Relaxed surfaces of Zr4BN (Cmmm)

Miller indices refer to the conventional cell with roughly a = 7.8 Å, b = 7.8 Å, c = 3.4 Å. A slab's termination, or an adsorbate's site, needn't be the most stable one. Unless it was free, the lattice is the bulk crystal's, which may come from another functional.

A (110) slab (3 B, 3 N and 12 Zr atoms), relaxed in r2SCAN with the first 8 atoms held:
18
Lattice="3.4467 0 0 0 5.5071 0 0 0 30.3689" pbc="T T F"
B 0 0 11.855
Zr 1.723 1.145 13.007
Zr 0 3.831 13.521
N 1.723 2.737 14.608
Zr 0 1.643 15.696
Zr 1.723 4.328 16.21
B 0 5.473 17.362
Zr 1.723 1.111 18.514
Zr 1.723 1.415 7.437
Zr 0 3.964 8.147
N 1.723 2.765 9.098
Zr 0 1.614 10.125
Zr 1.723 4.304 10.76
Zr 0 3.702 18.825
B 0 0.14 20.058
N 1.723 2.883 20.064
Zr 0 2.037 21.235
Zr 1.723 4.693 21.323

A (110) slab (6 B, 6 N and 24 Zr atoms), relaxed in r2SCAN:
36
Lattice="5.5071 0 0 0 6.8934 0 0 0 31.5211" pbc="T T F"
Zr 1.01 1.69 8.904
Zr 1.01 5.204 8.904
Zr 3.558 0 9.082
Zr 3.68 3.447 9.198
B 5.49 0 10.181
N 2.686 1.705 10.297
N 2.686 5.188 10.297
Zr 1.829 0 11.548
Zr 1.771 3.447 11.515
Zr 4.477 1.692 11.698
Zr 4.477 5.201 11.698
B 5.48 3.447 13.026
B 5.506 0 13.061
Zr 1.01 1.728 14.278
Zr 1.01 5.165 14.278
Zr 3.713 0 14.573
Zr 3.704 3.447 14.584
N 2.703 1.723 15.761
N 2.703 5.17 15.761
Zr 1.701 0 16.937
Zr 1.692 3.447 16.948
Zr 4.396 1.719 17.243
Zr 4.396 5.175 17.243
B 5.433 0 18.495
B 5.407 3.447 18.46
Zr 0.928 1.754 19.823
Zr 0.928 5.139 19.823
Zr 3.635 0 20.006
Zr 3.577 3.447 19.973
N 2.72 1.741 21.224
N 2.72 5.152 21.224
B 5.423 3.447 21.34
Zr 1.726 0 22.323
Zr 1.847 3.447 22.439
Zr 4.395 1.757 22.617
Zr 4.395 5.136 22.617

A (130) slab (5 B, 5 N and 20 Zr atoms), relaxed in r2SCAN with the first 10 atoms held:
30
Lattice="3.4467 0 0 0 12.3446 0 0 0 26.5407" pbc="T T F"
B 0 4.929 11.67
Zr 0 2.685 12.414
Zr 1.723 9.347 12.585
N 1.723 1.221 12.899
Zr 1.723 5.44 13.212
Zr 0 12.101 13.384
B 0 9.858 14.127
Zr 0 7.614 14.87
Zr 1.723 1.931 15.042
N 1.723 6.15 15.355
Zr 0 5.271 7.818
Zr 1.723 11.668 7.771
N 1.723 3.857 7.912
Zr 1.723 8.17 8.306
Zr 0 2.348 8.386
B 0 0.064 9.069
Zr 0 10.15 9.955
Zr 1.723 4.329 10.192
N 1.723 8.597 10.449
Zr 1.723 0.574 10.707
Zr 0 7.149 10.818
Zr 0 4.723 15.847
Zr 1.723 10.16 15.884
B 0 2.502 16.702
B 0 8.63 16.921
Zr 0 0.239 17.221
Zr 1.723 7.076 17.4
Zr 1.723 3.241 18
N 1.723 11.277 18.028
Zr 0 10.047 18.628

A (010) slab (4 B, 4 N and 16 Zr atoms), relaxed in r2SCAN with the first 10 atoms held:
24
Lattice="3.4467 0 0 0 7.8122 0 0 0 29.8954" pbc="T T F"
N 1.723 0 13.007
Zr 0 1.543 13.007
B 0 3.906 13.007
Zr 0 6.27 13.007
Zr 1.723 3.906 14.631
Zr 1.723 0 15.264
B 0 0 16.889
Zr 0 2.363 16.889
N 1.723 3.906 16.889
Zr 0 5.449 16.889
Zr 1.723 0 7.601
B 0 0 9.069
Zr 0 2.393 9.119
N 1.723 3.906 9.103
Zr 0 5.419 9.119
Zr 1.723 0 10.754
Zr 1.723 3.906 11.399
Zr 1.723 0 18.497
Zr 1.723 3.906 19.141
N 1.723 0 20.793
Zr 0 1.513 20.776
B 0 3.906 20.826
Zr 0 6.3 20.776
Zr 1.723 3.906 22.294

A (100) slab (4 B, 4 N and 16 Zr atoms), relaxed in r2SCAN with the first 7 atoms held:
24
Lattice="3.4467 0 0 0 7.7643 0 0 0 29.0817" pbc="T T F"
Zr 0 0 12.227
N 1.723 0 13.77
Zr 1.723 2.258 13.77
B 0 3.882 13.77
Zr 1.723 5.507 13.77
Zr 0 0 15.312
Zr 0 3.882 16.133
Zr 0 0 7.71
Zr 0 3.882 8.395
Zr 1.723 1.607 9.822
N 1.723 3.882 9.761
Zr 1.723 6.157 9.822
B 0 0 9.908
Zr 0 3.882 11.393
B 0 0 17.669
Zr 1.723 1.634 17.665
N 1.723 3.882 17.66
Zr 1.723 6.13 17.665
Zr 0 3.882 19.287
Zr 0 0 20.027
N 1.723 0 21.283
Zr 1.723 2.231 21.544
Zr 1.723 5.533 21.544
B 0 3.882 21.689
